Relaxed point defects in MgIn2N2 (R-3m)

Each is one defect in a periodic cell, named by the atoms that it adds and removes. Nearby atoms may have rearranged, and its site needn't be the most stable one. Unless it was free, the lattice is the bulk crystal's, which may come from another functional.

C in place of one N atom (CIn24Mg12N23, charge +1), loosely relaxed in r2SCAN:
60
Lattice="-4.9581 8.5877 0 -6.6108 1.9084 -7.6938 -8.2635 0.9542 7.6938" pbc="T T T"
Mg -8.248 4.743 -7.656
N -8.301 2.856 -6.381
N -11.557 8.595 -6.369
N -9.912 5.693 -6.34
In -9.981 3.758 -5.202
In -6.644 3.835 -5.241
In -11.561 6.707 -5.188
In -8.266 6.665 -5.221
In -13.23 9.536 -5.233
In -9.918 9.56 -5.25
In -6.543 3.917 -2.482
In -13.28 9.412 -2.481
In -9.734 9.416 -2.454
In -9.862 3.775 -2.389
In -11.525 6.618 -2.409
In -8.231 6.604 -2.414
C -6.641 1.929 -1.53
N -4.891 4.821 -1.265
N -13.224 7.532 -1.258
N -6.573 7.597 -1.284
N -3.246 1.883 -1.245
N -11.521 4.744 -1.229
N -8.213 4.731 -1.232
N -9.867 7.586 -1.243
N -14.824 10.458 -1.228
N -6.082 1.586 -0.386
Mg -8.081 8.483 -0.058
Mg -11.555 2.871 0.03
Mg -4.786 3.14 0.012
Mg -13.254 5.662 0.023
Mg -6.569 5.712 0.019
Mg -11.734 8.288 0.021
Mg -18.132 8.646 0.011
Mg -14.886 8.564 0.038
Mg -19.783 11.438 0.019
Mg -8.353 2.916 0.11
Mg -9.889 5.717 0.053
N -13.231 3.836 1.34
N -14.87 6.7 1.325
N -8.286 6.709 1.318
N -16.526 9.539 1.34
N -9.914 3.822 1.354
N -6.601 3.839 1.364
N -11.546 6.698 1.386
N -13.204 9.545 1.361
In -6.539 1.891 2.428
In -9.914 1.901 2.484
In -11.568 4.775 2.483
In -8.262 4.795 2.498
In -13.237 7.631 2.512
In -9.89 7.715 2.487
In -9.846 1.893 5.281
In -6.555 1.905 5.276
In -8.266 4.727 5.293
In -11.53 4.756 5.268
In -9.881 7.631 5.296
In -13.155 7.663 5.281
N -8.239 2.824 6.449
N -9.905 5.714 6.436
N -11.524 8.598 6.451

C in place of one N atom (CIn24Mg12N23, charge +3), loosely relaxed in r2SCAN:
60
Lattice="-4.9581 8.5877 0 -6.6108 1.9084 -7.6938 -8.2635 0.9542 7.6938" pbc="T T T"
Mg -8.259 4.752 -7.643
N -8.285 2.857 -6.366
N -11.527 8.58 -6.367
N -9.896 5.694 -6.329
In -6.608 3.794 -5.297
In -13.183 9.532 -5.272
In -9.893 9.548 -5.261
In -9.965 3.757 -5.187
In -11.539 6.695 -5.167
In -8.25 6.653 -5.202
In -6.583 4.094 -2.579
In -13.506 9.366 -2.575
In -9.628 9.388 -2.512
In -9.878 3.791 -2.387
In -11.534 6.636 -2.403
In -8.249 6.643 -2.39
C -6.753 1.919 -1.672
N -4.943 4.763 -1.282
N -13.218 7.605 -1.269
N -6.57 7.6 -1.26
N -3.289 1.88 -1.213
N -8.198 4.727 -1.24
N -11.522 4.758 -1.22
N -9.892 7.641 -1.211
N -14.832 10.462 -1.22
N -6.287 1.745 -0.579
Mg -11.536 2.871 0.042
Mg -13.231 5.644 0.032
Mg -6.566 5.696 0.037
Mg -11.735 8.28 0.048
Mg -8.066 8.493 -0.026
Mg -18.11 8.635 0.039
Mg -19.762 11.422 0.005
Mg -8.377 2.924 0.141
Mg -4.763 3.155 0.05
Mg -9.892 5.717 0.08
Mg -14.888 8.56 0.062
N -13.2 3.818 1.331
N -14.854 6.675 1.34
N -8.254 6.696 1.341
N -9.89 3.82 1.366
N -6.559 3.802 1.36
N -11.528 6.694 1.388
N -16.496 9.524 1.359
N -13.153 9.53 1.361
In -9.895 1.894 2.503
In -6.538 1.889 2.488
In -11.541 4.771 2.498
In -8.234 4.782 2.516
In -13.217 7.613 2.522
In -9.869 7.71 2.486
In -9.827 1.89 5.295
In -6.541 1.901 5.289
In -8.276 4.704 5.309
In -11.535 4.75 5.269
In -9.928 7.61 5.297
In -13.163 7.66 5.295
N -8.227 2.822 6.459
N -9.916 5.699 6.45
N -11.528 8.571 6.453

C in place of one N atom (CIn24Mg12N23, charge +2, atomic moments summing to 0.7 μB), loosely relaxed in r2SCAN:
60
Lattice="-4.9581 8.5877 0 -6.6108 1.9084 -7.6938 -8.2635 0.9542 7.6938" pbc="T T T"
Mg -8.25 4.743 -7.646
N -8.285 2.854 -6.368
N -11.534 8.584 -6.361
N -9.903 5.69 -6.333
In -6.619 3.815 -5.261
In -9.97 3.752 -5.194
In -11.545 6.697 -5.17
In -8.255 6.656 -5.206
In -13.194 9.533 -5.245
In -9.899 9.551 -5.244
In -6.574 3.997 -2.534
In -13.39 9.399 -2.522
In -9.674 9.4 -2.474
In -9.873 3.786 -2.386
In -11.527 6.625 -2.402
In -8.233 6.622 -2.402
C -6.702 1.942 -1.611
N -4.922 4.774 -1.275
N -13.213 7.575 -1.261
N -6.564 7.591 -1.267
N -3.259 1.874 -1.227
N -11.523 4.749 -1.219
N -8.207 4.73 -1.232
N -9.873 7.609 -1.223
N -14.828 10.461 -1.219
N -6.175 1.646 -0.511
Mg -11.544 2.869 0.043
Mg -4.782 3.137 0.039
Mg -13.24 5.653 0.032
Mg -6.563 5.701 0.033
Mg -11.726 8.289 0.039
Mg -8.06 8.479 -0.034
Mg -18.119 8.634 0.032
Mg -19.764 11.427 0.017
Mg -8.365 2.921 0.131
Mg -9.882 5.716 0.07
Mg -14.884 8.565 0.06
N -13.208 3.825 1.342
N -14.857 6.687 1.336
N -8.258 6.701 1.341
N -9.894 3.823 1.368
N -6.574 3.818 1.368
N -11.527 6.701 1.388
N -16.505 9.531 1.358
N -13.177 9.541 1.37
In -9.899 1.898 2.503
In -6.538 1.89 2.471
In -11.548 4.775 2.494
In -8.239 4.786 2.517
In -13.221 7.624 2.521
In -9.871 7.71 2.494
In -9.829 1.886 5.291
In -6.545 1.896 5.288
In -11.526 4.749 5.273
In -8.263 4.717 5.307
In -9.902 7.617 5.301
In -13.156 7.65 5.291
N -9.907 5.703 6.449
N -8.227 2.821 6.459
N -11.524 8.577 6.461

C in place of one N atom (CIn48Mg24N47, charge -1), relaxed in r2SCAN:
120
Lattice="-3.3054 9.5419 7.6938 9.9162 1.9084 -7.6938 -4.9581 10.4961 -7.6938" pbc="T T T"
Mg 4.957 12.405 -15.374
In 3.296 11.446 -12.93
In 4.959 8.597 -10.119
In -0.003 11.451 -10.135
In 3.319 11.462 -10.116
In 1.658 14.31 -10.119
In 3.304 17.178 -10.134
N 4.96 6.674 -8.984
N -0.006 9.542 -8.992
N 3.286 9.51 -8.982
N 6.632 9.508 -8.981
N -1.665 12.407 -8.988
N 1.608 12.406 -8.981
C 4.959 12.406 -8.996
N -0.007 15.272 -8.985
N 3.284 15.303 -8.979
N 1.645 18.139 -8.988
Mg 4.961 4.769 -7.688
Mg 8.267 4.767 -7.689
Mg 0 7.634 -7.692
Mg 3.302 7.634 -7.692
Mg 6.616 7.631 -7.69
Mg -1.657 10.497 -7.688
Mg 1.65 10.497 -7.692
Mg 4.962 10.499 -7.7
Mg -3.308 13.357 -7.687
Mg -0.006 13.356 -7.688
Mg 3.31 13.364 -7.699
Mg -1.653 16.221 -7.687
Mg 1.651 16.228 -7.687
Mg 0 19.087 -7.687
N 8.261 2.864 -6.397
N 3.306 5.724 -6.389
N 6.612 5.724 -6.389
N -1.646 8.584 -6.405
N 1.65 8.584 -6.385
N 4.96 8.585 -6.384
N -0.009 11.448 -6.383
N 3.288 11.441 -6.362
N -3.307 11.451 -6.397
N -1.653 14.312 -6.387
N 1.649 14.315 -6.382
N 0 17.175 -6.387
N 3.302 17.183 -6.383
N 1.651 20.039 -6.397
In 4.955 12.405 -5.258
In 3.307 3.814 -5.245
In 6.618 3.812 -5.24
In -1.655 6.686 -5.247
In 1.652 6.678 -5.245
In 4.96 6.677 -5.244
In -3.3 9.538 -5.237
In -0.007 9.538 -5.246
In 3.302 9.536 -5.241
In 6.615 9.536 -5.241
In -4.96 12.413 -5.236
In -1.666 12.4 -5.238
In 1.642 12.405 -5.241
In -3.311 15.265 -5.245
In -0.004 15.268 -5.242
In 3.299 15.276 -5.24
In -1.655 18.132 -5.246
In 1.649 18.142 -5.239
In 0.003 3.815 -2.437
In 3.308 3.817 -2.438
In -1.649 6.677 -2.44
In 1.657 6.678 -2.442
In 4.961 6.679 -2.438
In 0.007 9.542 -2.441
In 3.311 9.542 -2.438
In 6.611 9.544 -2.438
In -3.318 9.553 -2.424
In -4.958 12.389 -2.426
In -1.657 12.402 -2.427
In 1.653 12.405 -2.436
In 4.958 12.406 -2.444
In -3.305 15.268 -2.442
In -0.001 15.269 -2.432
In 3.306 15.27 -2.435
In -4.958 18.131 -2.441
In -1.653 18.131 -2.442
N -0.002 1.905 -1.297
N -1.646 4.761 -1.294
N 1.655 4.772 -1.296
N 0.009 7.63 -1.297
N 3.307 7.632 -1.296
N -1.609 10.496 -1.288
N 1.666 10.497 -1.295
N 4.961 10.5 -1.298
N -3.286 13.392 -1.289
N 0.007 13.361 -1.29
N 3.307 13.359 -1.295
N -4.961 16.226 -1.298
N -1.654 16.222 -1.293
N -6.612 19.085 -1.298
Mg 0.001 5.724 0.003
Mg -1.651 8.588 0
Mg 1.655 8.588 0.003
Mg -3.306 11.45 -0.007
Mg 0.005 11.446 0.003
Mg 3.311 11.45 0.005
Mg -4.959 14.314 0.002
Mg -1.654 14.316 0.002
Mg -6.614 17.178 0.006
N 0.001 3.826 1.29
N -1.648 6.677 1.307
N 1.653 6.678 1.301
N -3.291 9.534 1.33
N 0.004 9.537 1.307
N 3.297 9.536 1.29
N -4.96 12.424 1.331
N -1.651 12.404 1.31
N 1.654 12.403 1.305
N -3.305 15.27 1.309
In -1.648 4.767 2.448
In 0.002 7.631 2.449
In 1.657 10.492 2.449
In -1.646 10.494 2.453
In -3.304 13.363 2.453
In -1.653 10.498 5.255

C in place of one N atom (CIn48Mg24N47, atomic moments summing to 0.7 μB), relaxed in r2SCAN:
120
Lattice="-3.3054 9.5419 7.6938 9.9162 1.9084 -7.6938 -4.9581 10.4961 -7.6938" pbc="T T T"
In 3.291 11.442 -12.932
In 4.962 8.587 -10.126
In 3.283 11.441 -10.11
In -0.014 11.451 -10.135
In 1.65 14.316 -10.129
In 3.3 17.193 -10.135
C 4.958 12.409 -9.056
N 4.965 6.673 -8.989
N -0.003 9.543 -8.989
N 3.29 9.511 -8.983
N 6.635 9.504 -8.983
N -1.671 12.405 -8.985
N 1.607 12.408 -8.985
N -0.007 15.273 -8.99
N 3.281 15.309 -8.985
N 1.646 18.148 -8.985
Mg 4.962 4.769 -7.692
Mg 8.266 4.773 -7.69
Mg 0.002 7.635 -7.689
Mg 3.301 7.627 -7.694
Mg 6.622 7.623 -7.693
Mg 4.96 10.446 -7.7
Mg -4.956 10.496 -7.681
Mg -1.651 10.497 -7.686
Mg 1.643 10.493 -7.689
Mg -3.305 13.362 -7.688
Mg -0.011 13.359 -7.691
Mg 3.271 13.384 -7.706
Mg -1.652 16.222 -7.688
Mg 1.648 16.233 -7.69
Mg -0.002 19.084 -7.687
N 8.267 2.861 -6.381
N 3.306 5.725 -6.392
N 6.613 5.723 -6.39
N -1.649 8.587 -6.394
N 1.652 8.585 -6.384
N 4.961 8.585 -6.392
N -3.311 11.449 -6.375
N -0.005 11.45 -6.382
N 3.307 11.449 -6.399
N -1.652 14.311 -6.387
N 1.65 14.316 -6.389
N 0.002 17.176 -6.388
N 3.304 17.181 -6.382
N 1.652 20.044 -6.376
In 4.958 12.405 -5.27
In 3.308 3.817 -5.247
In 6.606 3.819 -5.238
In -1.652 6.682 -5.242
In 1.653 6.677 -5.244
In 4.958 6.678 -5.247
In -3.292 9.534 -5.235
In -0.001 9.54 -5.242
In 3.304 9.538 -5.249
In 6.616 9.539 -5.25
In -4.96 12.42 -5.24
In -1.652 12.407 -5.234
In 1.65 12.406 -5.25
In -3.306 15.268 -5.244
In -0.002 15.268 -5.243
In 3.304 15.269 -5.249
In -1.654 18.128 -5.244
In 1.651 18.128 -5.235
In 0.007 3.814 -2.439
In 3.306 3.818 -2.44
In -1.64 6.67 -2.44
In 1.659 6.678 -2.441
In 4.961 6.683 -2.44
In -3.281 9.529 -2.415
In 0.017 9.54 -2.441
In 3.314 9.541 -2.438
In 6.613 9.549 -2.437
In -4.959 12.434 -2.418
In -1.647 12.406 -2.433
In 1.658 12.403 -2.439
In 4.961 12.406 -2.446
In -3.3 15.278 -2.443
In 0.004 15.268 -2.436
In 3.312 15.268 -2.439
In -4.956 18.133 -2.437
In -1.655 18.126 -2.442
N 0 1.903 -1.293
N -1.641 4.759 -1.296
N 1.654 4.771 -1.296
N 0.01 7.63 -1.296
N 3.308 7.635 -1.297
N -1.606 10.498 -1.291
N 1.672 10.495 -1.298
N 4.964 10.502 -1.293
N -3.284 13.394 -1.291
N 0.011 13.359 -1.296
N 3.314 13.355 -1.298
N -4.959 16.228 -1.296
N -1.65 16.223 -1.296
N -6.613 19.088 -1.289
Mg 0.004 5.726 0.004
Mg -1.64 8.583 0.001
Mg 1.656 8.585 0.004
Mg 0.013 11.446 -0.001
Mg 3.306 11.448 0.004
Mg -3.267 11.474 -0.011
Mg -4.958 14.327 0.004
Mg -1.649 14.321 -0.001
Mg -6.609 17.176 0.008
N 0.001 3.82 1.297
N -1.648 6.677 1.309
N 1.655 6.678 1.304
N -3.304 9.541 1.295
N 0.005 9.538 1.308
N 3.304 9.539 1.297
N -4.956 12.407 1.295
N -1.648 12.405 1.303
N 1.655 12.403 1.303
N -3.305 15.27 1.309
In -1.648 10.494 2.443
In -3.304 13.36 2.444
In -1.651 4.77 2.451
In 0.004 7.631 2.452
In 1.654 10.494 2.45
In -1.655 10.496 5.255

One N vacancy (In32Mg16N31), relaxed in r2SCAN:
79
Lattice="6.6108 -3.8168 -7.6938 0 7.6335 -7.6938 0 0 23.0814" pbc="T T T"
In 5.028 2.903 -10.102
N 4.985 0.98 -8.974
N 3.341 3.827 -8.974
Mg 3.32 1.917 -7.684
N 4.972 2.87 -6.429
In 4.941 0.956 -5.225
In 3.299 3.801 -5.225
In 3.297 -1.903 -2.444
In 4.963 0.942 -2.421
In 1.648 0.952 -2.437
In 0 3.807 -2.444
In 3.297 3.827 -2.421
N 1.655 -0.956 -1.282
N 4.967 -0.99 -1.28
N 0 1.911 -1.282
N 3.303 1.907 -1.29
N 1.626 4.797 -1.28
Mg 0 0 0.018
Mg 3.277 0.021 0.026
Mg 1.657 2.827 0.026
Mg 4.962 2.865 0.007
Mg 4.785 -2.763 0.095
Mg 0 5.525 0.095
N 3.291 -1.9 1.342
N 4.955 0.95 1.306
N 1.651 0.953 1.319
N 0 3.8 1.342
N 3.3 3.817 1.306
In 1.647 -0.951 2.473
In 4.968 -0.94 2.468
In 0 1.902 2.473
In 3.31 1.911 2.456
In 1.67 4.773 2.468
In 3.314 1.913 5.249
In 4.945 -0.952 5.272
In 1.583 -0.914 5.285
In 0 1.828 5.285
In 1.648 4.759 5.272
N 4.955 -2.861 6.401
N 3.27 0.01 6.413
N 1.644 2.827 6.413
N 4.956 2.861 6.412
N 0 5.721 6.401
Mg 3.291 -1.9 7.704
Mg 4.991 0.968 7.72
Mg 0 3.8 7.704
Mg 3.334 3.838 7.72
Mg 1.826 1.054 7.789
N 1.639 -0.946 8.959
N 4.956 -0.95 9
N 0 1.893 8.959
N 3.32 1.917 9.036
N 1.655 4.767 9
In 4.96 -2.864 10.14
In 0 0 10.117
In 0 5.728 10.14
In 3.312 -0.016 10.162
In 1.643 2.876 10.162
In 4.964 2.866 10.167
In 0 0 12.939
In 4.963 -2.865 12.951
In 3.314 0.01 12.966
In 1.666 2.864 12.966
In 0 5.73 12.951
N 3.308 -1.91 14.097
N 1.656 0.956 14.095
N 0 3.82 14.097
Mg 1.649 -0.952 15.394
Mg 4.954 -0.99 15.414
Mg 0 1.904 15.394
Mg 1.62 4.785 15.414
N 4.96 -2.864 16.706
N 0 0 16.691
N 3.311 0 16.694
N 1.655 2.867 16.694
N 0 5.727 16.706
In 3.3 -1.905 17.844
In 1.651 0.953 17.834
In 0 3.811 17.844

One Mg vacancy (In32Mg15N32, net moment 2 μB), relaxed in r2SCAN:
79
Lattice="6.6108 -3.8168 -7.6938 0 7.6335 -7.6938 0 0 23.0814" pbc="T T T"
In 4.955 2.861 -10.186
N 4.948 0.975 -9.005
N 3.318 3.798 -9.005
Mg 4.972 -0.979 -7.694
Mg 3.305 1.908 -7.694
Mg 1.638 4.796 -7.694
N 4.962 2.865 -6.391
In 4.964 0.948 -5.256
In 3.303 3.825 -5.256
In 3.354 -1.936 -2.455
In 0 3.873 -2.455
In 4.95 0.956 -2.438
In 3.303 3.809 -2.438
In 1.6 0.924 -2.339
N 1.761 -1.017 -1.351
N 0 2.033 -1.351
N 4.981 -0.956 -1.312
N 3.305 1.908 -1.287
N 1.663 4.791 -1.312
Mg 4.965 -2.867 -0.014
Mg 3.277 0 0
Mg 1.638 2.838 0
Mg 4.965 2.867 0.014
Mg 0 5.733 -0.014
N 3.305 -1.908 1.287
N 4.981 0.956 1.312
N 0 3.817 1.287
N 3.318 3.835 1.312
N 1.761 1.017 1.351
In 1.6 -0.924 2.339
In 0 1.847 2.339
In 4.95 -0.956 2.438
In 1.647 4.765 2.438
In 3.354 1.936 2.455
In 1.655 -0.956 5.202
In 0 1.911 5.202
In 3.257 1.88 5.239
In 4.964 -0.948 5.256
In 1.661 4.773 5.256
N 4.85 2.8 6.343
N 4.962 -2.865 6.391
N 0 0 6.359
N 3.293 -0.019 6.382
N 1.63 2.861 6.382
N 0 5.73 6.391
Mg 3.305 -1.908 7.694
Mg 1.646 0.95 7.68
Mg 4.972 0.979 7.694
Mg 0 3.817 7.694
Mg 3.334 3.817 7.694
N 1.649 -0.952 8.997
N 4.948 -0.975 9.005
N 0 1.904 8.997
N 3.306 1.908 8.98
N 1.63 4.773 9.005
In 5.011 2.893 10.033
In 0 0 10.135
In 3.308 0.008 10.132
In 1.661 2.861 10.132
In 4.955 -2.861 10.186
In 0 5.722 10.186
In 0 0 12.946
In 3.308 -0.008 12.95
In 1.647 2.869 12.95
In 5.011 -2.893 13.049
In 0 5.786 13.049
N 3.306 -1.908 14.101
N 1.649 0.952 14.085
N 0 3.817 14.101
Mg 1.646 -0.95 15.402
Mg 0 1.9 15.402
N 4.85 -2.8 16.739
N 0 0 16.723
N 3.293 0.019 16.699
N 1.663 2.842 16.699
N 0 5.601 16.739
In 3.257 -1.88 17.843
In 0 3.761 17.843
In 1.655 0.956 17.879

One interstitial H atom (HIn24Mg12N24, charge +1), loosely relaxed in r2SCAN:
61
Lattice="-4.9581 8.5877 0 -6.6108 1.9084 -7.6938 -8.2635 0.9542 7.6938" pbc="T T T"
N -8.256 2.882 -6.413
N -9.894 5.753 -6.405
N -11.564 8.609 -6.413
In -9.916 3.824 -5.28
In -6.61 3.832 -5.269
In -11.573 6.7 -5.278
In -8.255 6.699 -5.263
In -13.215 9.561 -5.277
In -9.916 9.558 -5.272
In -9.93 3.823 -2.478
In -6.607 3.907 -2.473
In -11.571 6.664 -2.478
In -13.288 9.506 -2.473
In -9.841 9.506 -2.473
In -8.268 6.682 -2.448
N -6.605 1.914 -1.482
N -3.293 1.925 -1.314
N -11.572 4.768 -1.319
N -8.278 4.766 -1.308
N -4.941 4.776 -1.314
N -13.208 7.624 -1.31
N -9.93 7.625 -1.306
N -6.615 7.635 -1.311
N -14.878 10.511 -1.31
H -6.61 1.884 -0.462
Mg -11.597 2.876 -0.021
Mg -8.445 2.979 0.016
Mg -4.773 2.988 0.007
Mg -16.491 5.743 -0.013
Mg -13.233 5.702 -0.017
Mg -9.917 5.73 -0.014
Mg -6.605 5.745 -0.009
Mg -11.569 8.371 0.007
Mg -18.154 8.631 -0.015
Mg -14.876 8.6 -0.013
Mg -8.251 8.601 -0.011
N -4.964 0.976 1.225
N -6.607 3.829 1.233
N -13.21 9.566 1.226
N -13.222 3.833 1.288
N -9.926 3.844 1.297
N -14.869 6.696 1.286
N -11.567 6.675 1.298
N -8.259 6.697 1.283
N -16.523 9.563 1.285
In -9.912 1.916 2.43
In -6.608 1.925 2.382
In -11.573 4.781 2.433
In -8.249 4.793 2.431
In -13.226 7.655 2.427
In -9.905 7.655 2.427
In -9.897 1.913 5.238
In -6.609 1.911 5.212
In -11.544 4.789 5.22
In -8.258 4.765 5.241
In -9.922 7.645 5.235
In -13.213 7.653 5.238
N -8.255 2.862 6.382
N -9.902 5.736 6.38
N -11.568 8.597 6.382
Mg -8.26 0.967 7.678

One interstitial H atom (HIn24Mg12N24, charge -1), loosely relaxed in r2SCAN:
61
Lattice="-4.9581 8.5877 0 -6.6108 1.9084 -7.6938 -8.2635 0.9542 7.6938" pbc="T T T"
N -8.255 2.858 -6.443
N -9.914 5.73 -6.372
N -11.567 8.596 -6.427
In -9.92 3.785 -5.266
In -6.625 3.821 -5.273
In -11.605 6.688 -5.26
In -8.223 6.699 -5.269
In -9.921 9.536 -5.27
In -13.217 9.551 -5.269
H -9.878 5.756 -3.186
In -6.614 3.812 -2.453
In -9.919 3.853 -2.467
In -11.541 6.658 -2.458
In -8.288 6.655 -2.467
In -13.223 9.54 -2.458
In -9.917 9.53 -2.451
N -6.611 1.902 -1.316
N -3.306 1.91 -1.309
N -8.24 4.748 -1.273
N -11.601 4.751 -1.275
N -4.954 4.765 -1.31
N -13.227 7.64 -1.3
N -6.608 7.632 -1.296
N -9.912 7.658 -1.267
N -14.87 10.487 -1.3
Mg -11.572 2.872 -0.02
Mg -8.268 2.869 -0.023
Mg -4.966 2.86 -0.007
Mg -13.226 5.722 -0.018
Mg -9.915 5.736 -0.008
Mg -6.619 5.719 -0.019
Mg -3.307 5.724 -0.004
Mg -14.87 8.593 -0.024
Mg -11.562 8.591 -0.02
Mg -8.271 8.582 -0.024
N -14.859 6.668 1.245
N -4.986 0.966 1.269
N -13.231 3.819 1.293
N -9.922 3.828 1.284
N -6.629 3.815 1.258
N -11.565 6.684 1.288
N -8.266 6.688 1.294
N -13.231 9.547 1.28
N -16.538 9.563 1.255
In -9.927 1.91 2.424
In -6.619 1.917 2.423
In -11.576 4.775 2.425
In -8.265 4.773 2.428
In -13.232 7.636 2.421
In -9.92 7.651 2.431
In -9.918 1.9 5.243
In -6.612 1.907 5.236
In -11.568 4.77 5.241
In -8.255 4.773 5.242
In -13.228 7.632 5.24
In -9.912 7.64 5.245
N -8.265 2.861 6.376
N -9.922 5.72 6.387
N -11.572 8.583 6.385
Mg -9.915 3.816 7.683
Mg -13.225 9.536 7.674

One interstitial Cu atom (CuIn24Mg12N24, charge +3), loosely relaxed in r2SCAN:
61
Lattice="-4.9581 8.5877 0 -6.6108 1.9084 -7.6938 -8.2635 0.9542 7.6938" pbc="T T T"
N -9.793 5.77 -6.388
N -11.59 8.61 -6.377
N -8.275 2.796 -6.345
In -9.893 3.835 -5.221
In -6.644 3.83 -5.224
In -11.557 6.719 -5.222
In -13.25 9.512 -5.238
In -9.931 9.588 -5.241
In -8.289 6.815 -4.946
In -9.927 9.499 -2.45
In -13.19 9.553 -2.49
In -9.903 3.828 -2.426
In -6.613 3.811 -2.439
In -11.57 6.668 -2.416
In -8.276 6.652 -2.273
N -3.309 1.833 -1.327
N -6.6 1.899 -1.306
N -11.581 4.755 -1.295
N -4.948 4.756 -1.293
N -13.234 7.632 -1.294
N -6.599 7.609 -1.255
N -14.85 10.508 -1.312
N -8.255 4.74 -1.244
N -9.949 7.619 -1.246
Mg -1.688 2.286 -0.104
Mg -14.526 8.841 -0.065
Mg -4.974 2.84 -0.022
Mg -11.561 2.876 -0.012
Mg -8.219 2.917 -0.005
Mg -13.213 5.703 -0.01
Mg -9.96 5.707 0.039
Mg -6.636 5.702 0.029
Mg -3.589 5.913 -0.03
Mg -8.332 8.528 0.04
Mg -4.951 8.55 0.002
Mg -11.519 8.603 0.002
Cu -16.453 7.414 0.286
N -4.934 1.002 1.304
N -9.928 3.838 1.293
N -13.25 3.854 1.303
N -6.568 3.858 1.318
N -11.615 6.711 1.302
N -8.306 6.678 1.318
N -16.529 9.518 1.293
N -13.169 9.607 1.31
N -14.963 6.739 1.364
In -9.918 1.947 2.414
In -11.591 4.796 2.444
In -8.281 4.777 2.441
In -6.575 1.953 2.464
In -13.219 7.694 2.452
In -9.945 7.664 2.455
In -9.924 1.809 5.169
In -11.625 4.703 5.216
In -13.249 7.615 5.223
In -9.919 7.703 5.222
In -6.622 1.893 5.251
In -8.239 4.718 5.264
N -9.964 5.764 6.17
N -8.288 2.805 6.39
N -11.594 8.581 6.393

One interstitial Cu atom (CuIn24Mg12N24, charge -1), loosely relaxed in r2SCAN:
61
Lattice="-4.9581 8.5877 0 -6.6108 1.9084 -7.6938 -8.2635 0.9542 7.6938" pbc="T T T"
N -8.246 2.847 -6.458
N -9.911 5.736 -6.53
N -11.581 8.62 -6.448
In -9.913 3.757 -5.386
In -11.629 6.714 -5.392
In -8.202 6.717 -5.407
In -6.638 3.827 -5.257
In -13.226 9.549 -5.271
In -9.927 9.528 -5.255
Cu -9.921 5.726 -3.918
In -6.627 3.818 -2.429
In -9.921 9.516 -2.432
In -13.196 9.554 -2.45
In -9.917 3.821 -2.302
In -11.562 6.676 -2.3
In -8.274 6.666 -2.327
N -6.603 1.905 -1.295
N -3.305 1.89 -1.314
N -4.963 4.768 -1.307
N -13.22 7.641 -1.298
N -6.614 7.621 -1.318
N -14.865 10.487 -1.297
N -11.627 4.739 -1.18
N -8.225 4.74 -1.187
N -9.912 7.67 -1.179
Mg -11.601 2.867 0.033
Mg -8.234 2.862 0.027
Mg -4.977 2.851 -0.044
Mg -13.24 5.701 0.03
Mg -6.627 5.719 -0.015
Mg -14.844 8.609 -0.041
Mg -11.549 8.618 0.031
Mg -8.276 8.58 -0.017
Mg -9.92 5.729 0.074
N -14.837 6.677 1.238
N -16.52 9.583 1.244
N -4.996 0.965 1.284
N -13.25 3.813 1.326
N -9.923 3.825 1.316
N -6.64 3.807 1.269
N -11.565 6.68 1.324
N -8.265 6.689 1.302
N -13.21 9.554 1.288
In -9.912 1.913 2.429
In -8.267 4.778 2.44
In -13.22 7.643 2.429
In -9.915 7.647 2.444
In -6.605 1.928 2.456
In -11.589 4.763 2.459
In -9.916 1.903 5.239
In -8.26 4.766 5.249
In -13.217 7.626 5.243
In -6.609 1.909 5.275
In -11.572 4.764 5.256
In -9.917 7.642 5.252
N -8.274 2.856 6.394
N -9.907 5.731 6.385
N -11.577 8.582 6.404
Mg -9.9 3.805 7.64
Mg -11.57 6.698 7.643
Mg -8.267 0.957 7.689

One interstitial Cu atom (CuIn24Mg12N24, atomic moments summing to 0.7 μB), loosely relaxed in r2SCAN:
61
Lattice="-4.9581 8.5877 0 -6.6108 1.9084 -7.6938 -8.2635 0.9542 7.6938" pbc="T T T"
N -8.242 2.851 -6.446
N -9.913 5.734 -6.436
N -11.577 8.623 -6.442
In -9.918 3.714 -5.37
In -11.666 6.735 -5.374
In -8.166 6.741 -5.39
In -13.226 9.548 -5.268
In -9.923 9.537 -5.251
In -6.625 3.826 -5.25
Cu -9.92 5.727 -3.98
In -13.198 9.553 -2.453
In -6.619 3.818 -2.431
In -8.273 6.669 -2.354
In -9.916 9.529 -2.431
In -9.92 3.817 -2.328
In -11.567 6.675 -2.326
N -6.606 1.906 -1.296
N -3.305 1.9 -1.295
N -4.96 4.766 -1.292
N -13.218 7.64 -1.304
N -6.62 7.621 -1.319
N -14.864 10.489 -1.304
N -11.613 4.744 -1.203
N -8.237 4.747 -1.216
N -9.915 7.663 -1.212
Mg -11.598 2.869 0.028
Mg -8.24 2.864 0.021
Mg -4.977 2.853 -0.031
Mg -13.233 5.701 0.028
Mg -6.636 5.724 -0.023
Mg -14.833 8.613 -0.044
Mg -11.554 8.613 0.023
Mg -8.276 8.57 -0.023
Mg -9.924 5.723 0.06
N -14.835 6.674 1.249
N -4.994 0.953 1.281
N -13.244 3.814 1.32
N -9.924 3.827 1.311
N -6.644 3.806 1.273
N -11.567 6.679 1.314
N -8.264 6.688 1.299
N -16.52 9.589 1.252
N -13.215 9.552 1.289
In -9.908 1.922 2.432
In -8.277 4.778 2.442
In -13.211 7.643 2.433
In -9.921 7.633 2.444
In -6.61 1.921 2.454
In -11.588 4.765 2.454
In -9.919 1.908 5.245
In -13.218 7.624 5.247
In -6.61 1.906 5.27
In -11.571 4.767 5.263
In -8.264 4.765 5.257
In -9.92 7.636 5.258
N -8.271 2.853 6.395
N -9.912 5.726 6.402
N -11.578 8.583 6.4
Mg -8.266 0.956 7.689
Mg -9.898 3.804 7.657
Mg -11.572 6.701 7.658
